Relaxed structures from a DFT study of Ru(CH3NC(CH3)NCH2) adsorbed on Ru(10-11)

They can include metastable forms and reference structures, such as a clean host or a free molecule. Learned potentials proposed many of the starting structures, and made any amorphous part.

A slab (C4H8N2Ru57), relaxed in rev-vdW-DF2 with the first 28 atoms held:
71
Lattice="9.7555 0 0 -4.8777 9.4871 0 0 0 25" pbc="T T F"
Ru 3.493 0 6
Ru 8.371 1.355 6
Ru 3.493 2.711 6
Ru -1.385 4.066 6
Ru 3.493 5.421 6
Ru -1.385 6.777 6
Ru 3.493 8.132 6
Ru 0.866 0 6.343
Ru 5.743 1.355 6.343
Ru 0.866 2.711 6.343
Ru 5.744 4.066 6.343
Ru 0.866 5.421 6.343
Ru 5.744 6.777 6.343
Ru 0.866 8.132 6.343
Ru 7.241 0 8.058
Ru 2.363 1.355 8.058
Ru 7.241 2.711 8.058
Ru 2.363 4.066 8.058
Ru -2.515 5.421 8.058
Ru 2.363 6.777 8.058
Ru -2.515 8.132 8.058
Ru 4.614 0 8.401
Ru -0.264 1.355 8.401
Ru 4.614 2.711 8.401
Ru -0.264 4.066 8.401
Ru 4.614 5.421 8.401
Ru -0.264 6.777 8.401
Ru 4.614 8.132 8.401
Ru 6.105 1.359 10.141
Ru 6.119 4.084 10.113
Ru 1.207 5.422 10.146
Ru 6.096 6.794 10.145
Ru 1.233 8.136 10.124
Ru 1.234 0.01 10.172
Ru 1.229 2.709 10.155
Ru 3.476 1.358 10.496
Ru 8.355 2.721 10.481
Ru 3.47 4.069 10.476
Ru -1.402 5.441 10.494
Ru 3.478 6.78 10.486
Ru -1.405 8.139 10.481
Ru 3.495 9.484 10.491
Ru 0.118 1.39 12.133
Ru 0.131 4.067 12.148
Ru 4.997 5.402 12.124
Ru 0.137 6.783 12.141
Ru 5.042 2.767 12.176
Ru 4.979 8.12 12.179
Ru 0.081 9.482 12.201
Ru 7.224 1.357 12.432
Ru 7.224 4.078 12.425
Ru 2.325 5.418 12.413
Ru -2.518 6.728 12.411
Ru 2.304 8.151 12.412
Ru 2.394 2.763 12.505
Ru -2.521 9.418 12.607
Ru 3.896 1.416 13.931
C 5.287 8.205 14.286
N -3.293 9.03 14.462
H 5.428 7.185 14.685
H 4.381 8.654 14.73
C 1.959 0.057 15.627
N 3.012 0.899 15.655
H 4.203 2.262 16.693
H -4.263 8.302 16.76
C 3.399 1.542 16.904
C -3.67 9.214 16.886
H 0.518 0.547 17.148
H 2.562 2.097 17.361
H 3.786 0.816 17.64
H -2.983 9.077 17.731

A slab (C4H8N2Ru57), relaxed in rev-vdW-DF2 with the first 28 atoms held:
71
Lattice="9.7555 0 0 -4.8777 9.4871 0 0 0 25" pbc="T T F"
Ru 3.493 0 6
Ru 8.371 1.355 6
Ru 3.493 2.711 6
Ru -1.385 4.066 6
Ru 3.493 5.421 6
Ru -1.385 6.777 6
Ru 3.493 8.132 6
Ru 0.866 0 6.343
Ru 5.743 1.355 6.343
Ru 0.866 2.711 6.343
Ru 5.744 4.066 6.343
Ru 0.866 5.421 6.343
Ru 5.744 6.777 6.343
Ru 0.866 8.132 6.343
Ru 7.241 0 8.058
Ru 2.363 1.355 8.058
Ru 7.241 2.711 8.058
Ru 2.363 4.066 8.058
Ru -2.515 5.421 8.058
Ru 2.363 6.777 8.058
Ru -2.515 8.132 8.058
Ru 4.614 0 8.401
Ru -0.264 1.355 8.401
Ru 4.614 2.711 8.401
Ru -0.264 4.066 8.401
Ru 4.614 5.421 8.401
Ru -0.264 6.777 8.401
Ru 4.614 8.132 8.401
Ru 1.222 0.01 10.131
Ru 6.113 1.36 10.124
Ru 6.108 4.071 10.138
Ru 6.111 6.795 10.113
Ru 1.201 8.132 10.143
Ru 1.238 2.712 10.16
Ru 1.233 5.432 10.181
Ru 8.355 0.019 10.492
Ru 3.472 1.347 10.462
Ru -1.386 2.732 10.508
Ru 3.475 4.074 10.477
Ru -1.397 5.417 10.501
Ru 3.471 6.796 10.472
Ru -1.409 8.144 10.492
Ru 5 0.01 12.135
Ru 5 8.126 12.124
Ru 0.097 1.361 12.175
Ru 4.96 2.633 12.18
Ru 0.145 4.058 12.186
Ru 4.997 5.52 12.169
Ru 0.105 6.802 12.154
Ru 7.187 1.356 12.42
Ru 7.161 4.074 12.45
Ru -2.549 6.8 12.421
Ru 2.316 8.149 12.409
Ru -2.531 9.471 12.413
Ru 2.399 2.66 12.542
Ru 2.4 5.529 12.545
Ru 4.136 4.156 13.914
N 0.982 3.168 14.002
C 0.154 1.989 14.213
H -0.853 2.231 14.596
N 2.256 4.989 14.655
H 0.662 1.256 14.861
C 1.186 4.178 14.885
H 3.409 6.607 15.315
H 1.657 6.843 15.518
C 2.474 6.104 15.594
H -0.567 3.7 16.021
C 0.308 4.356 16.08
H -0.036 5.397 16.158
H 2.554 5.744 16.633
H 0.862 4.12 17.004

A slab (C4H8N2Ru57), relaxed in rev-vdW-DF2 with the first 28 atoms held:
71
Lattice="9.7555 0 0 -4.8777 9.4871 0 0 0 25" pbc="T T F"
Ru 3.493 0 6
Ru 8.371 1.355 6
Ru 3.493 2.711 6
Ru -1.385 4.066 6
Ru 3.493 5.421 6
Ru -1.385 6.777 6
Ru 3.493 8.132 6
Ru 0.866 0 6.343
Ru 5.743 1.355 6.343
Ru 0.866 2.711 6.343
Ru 5.744 4.066 6.343
Ru 0.866 5.421 6.343
Ru 5.744 6.777 6.343
Ru 0.866 8.132 6.343
Ru 7.241 0 8.058
Ru 2.363 1.355 8.058
Ru 7.241 2.711 8.058
Ru 2.363 4.066 8.058
Ru -2.515 5.421 8.058
Ru 2.363 6.777 8.058
Ru -2.515 8.132 8.058
Ru 4.614 0 8.401
Ru -0.264 1.355 8.401
Ru 4.614 2.711 8.401
Ru -0.264 4.066 8.401
Ru 4.614 5.421 8.401
Ru -0.264 6.777 8.401
Ru 4.614 8.132 8.401
Ru 1.23 0.013 10.14
Ru 6.107 1.361 10.146
Ru 6.117 4.083 10.123
Ru 1.237 8.13 10.116
Ru 1.226 2.707 10.162
Ru 1.215 5.421 10.151
Ru 6.1 6.782 10.156
Ru 3.479 1.368 10.489
Ru 8.348 2.725 10.482
Ru 3.471 4.057 10.493
Ru -1.398 5.434 10.498
Ru 3.492 6.779 10.489
Ru -1.409 8.131 10.467
Ru 3.492 9.481 10.484
Ru 0.124 1.383 12.133
Ru 5.004 5.399 12.135
Ru 0.145 6.791 12.137
Ru 4.99 0.003 12.175
Ru 5.02 2.736 12.21
Ru 0.124 4.07 12.153
Ru 4.971 8.111 12.179
Ru 7.24 1.362 12.432
Ru 7.215 4.073 12.429
Ru 2.331 5.418 12.416
Ru 2.314 8.139 12.405
Ru 2.396 2.737 12.519
Ru -2.491 6.786 12.477
Ru -2.536 9.437 12.508
Ru 3.864 1.263 13.957
N -2.85 8.189 14.138
C 5.454 8.024 14.252
H 5.154 7.076 14.728
H 4.999 8.887 14.772
C -2.004 8.206 15.232
N -1.152 9.203 15.343
H -2.867 6.375 15.941
H -1.12 6.529 16.23
C -2.074 7.079 16.22
H 0.568 8.279 16.165
H 5.37 0.563 16.328
C -0.106 9.13 16.363
H -2.257 7.449 17.241
H -0.529 9.028 17.375

A slab (C4H8N2Ru57), relaxed in rev-vdW-DF2 with the first 28 atoms held:
71
Lattice="9.7555 0 0 -4.8777 9.4871 0 0 0 25" pbc="T T F"
Ru 3.493 0 6
Ru 8.371 1.355 6
Ru 3.493 2.711 6
Ru -1.385 4.066 6
Ru 3.493 5.421 6
Ru -1.385 6.777 6
Ru 3.493 8.132 6
Ru 0.866 0 6.343
Ru 5.743 1.355 6.343
Ru 0.866 2.711 6.343
Ru 5.744 4.066 6.343
Ru 0.866 5.421 6.343
Ru 5.744 6.777 6.343
Ru 0.866 8.132 6.343
Ru 7.241 0 8.058
Ru 2.363 1.355 8.058
Ru 7.241 2.711 8.058
Ru 2.363 4.066 8.058
Ru -2.515 5.421 8.058
Ru 2.363 6.777 8.058
Ru -2.515 8.132 8.058
Ru 4.614 0 8.401
Ru -0.264 1.355 8.401
Ru 4.614 2.711 8.401
Ru -0.264 4.066 8.401
Ru 4.614 5.421 8.401
Ru -0.264 6.777 8.401
Ru 4.614 8.132 8.401
Ru 6.137 1.384 10.108
Ru 1.211 2.71 10.124
Ru 1.238 5.411 10.123
Ru 1.233 8.125 10.12
Ru 1.219 0.007 10.182
Ru 6.091 4.08 10.15
Ru 6.098 6.789 10.178
Ru 3.464 1.374 10.445
Ru 8.358 2.701 10.501
Ru 3.474 4.076 10.483
Ru -1.408 5.416 10.484
Ru 3.466 6.796 10.5
Ru -1.409 8.125 10.485
Ru 3.464 9.482 10.502
Ru 4.973 0.142 12.081
Ru 4.996 2.723 12.121
Ru 0.131 4.045 12.135
Ru 0.135 1.292 12.242
Ru 5.022 5.441 12.155
Ru 0.108 6.638 12.174
Ru 5.005 8.136 12.203
Ru 2.329 2.692 12.412
Ru 7.208 4.085 12.425
Ru 2.35 5.377 12.427
Ru 7.213 1.432 12.483
Ru -2.473 6.766 12.509
Ru 2.272 8.076 12.499
Ru -2.429 9.485 12.532
C 9.176 0.068 13.923
Ru -0.374 8.228 13.884
N 2.837 9.431 13.97
H 4.76 8.509 14.133
H -0.143 0.668 14.738
C 6.953 0.238 15.091
N 0.877 9.174 15.238
H 8.314 1.794 15.706
C 7.511 1.178 16.126
H 4.646 1.159 16.311
C 4.933 0.095 16.38
H -0.874 8.99 16.376
H 6.732 1.857 16.493
H 7.908 0.62 16.991
H 0.562 9.4 17.342

A slab (C4H8N2Ru57), relaxed in rev-vdW-DF2 with the first 28 atoms held:
71
Lattice="9.7555 0 0 -4.8777 9.4871 0 0 0 25" pbc="T T F"
Ru 3.493 0 6
Ru 8.371 1.355 6
Ru 3.493 2.711 6
Ru -1.385 4.066 6
Ru 3.493 5.421 6
Ru -1.385 6.777 6
Ru 3.493 8.132 6
Ru 0.866 0 6.343
Ru 5.743 1.355 6.343
Ru 0.866 2.711 6.343
Ru 5.744 4.066 6.343
Ru 0.866 5.421 6.343
Ru 5.744 6.777 6.343
Ru 0.866 8.132 6.343
Ru 7.241 0 8.058
Ru 2.363 1.355 8.058
Ru 7.241 2.711 8.058
Ru 2.363 4.066 8.058
Ru -2.515 5.421 8.058
Ru 2.363 6.777 8.058
Ru -2.515 8.132 8.058
Ru 4.614 0 8.401
Ru -0.264 1.355 8.401
Ru 4.614 2.711 8.401
Ru -0.264 4.066 8.401
Ru 4.614 5.421 8.401
Ru -0.264 6.777 8.401
Ru 4.614 8.132 8.401
Ru 6.097 1.367 10.144
Ru 1.249 2.703 10.109
Ru 1.228 5.432 10.144
Ru 1.227 8.142 10.119
Ru 1.223 0.001 10.163
Ru 6.104 4.082 10.162
Ru 6.108 6.771 10.163
Ru 8.354 0.004 10.485
Ru 3.486 1.368 10.468
Ru 8.348 2.723 10.471
Ru 3.472 4.075 10.487
Ru -1.405 5.425 10.49
Ru 3.491 6.793 10.496
Ru -1.413 8.137 10.49
Ru 4.992 0.013 12.133
Ru 0.114 1.403 12.112
Ru 5.006 2.713 12.139
Ru 4.996 5.404 12.139
Ru 0.159 4.011 12.174
Ru 0.096 6.799 12.192
Ru 4.981 8.168 12.186
Ru 7.204 1.369 12.418
Ru 2.347 2.71 12.418
Ru 2.344 5.426 12.441
Ru 2.303 8.144 12.409
Ru 2.319 0.026 12.481
Ru 7.279 4.028 12.515
Ru -2.507 6.785 12.583
Ru -0.918 5.384 13.928
H 4.931 8.361 14.09
C -3.698 8.692 14.146
N -2.88 7.57 14.45
H 1.144 0.022 14.884
C -2.296 7.309 15.613
N -1.406 6.294 15.655
H 0.016 5.184 16.7
C -2.592 8.138 16.831
H -3.582 8.603 16.76
C -0.719 5.976 16.9
H -1.845 8.942 16.94
H -0.175 6.844 17.308
H -1.414 5.599 17.67
H -2.562 7.529 17.743
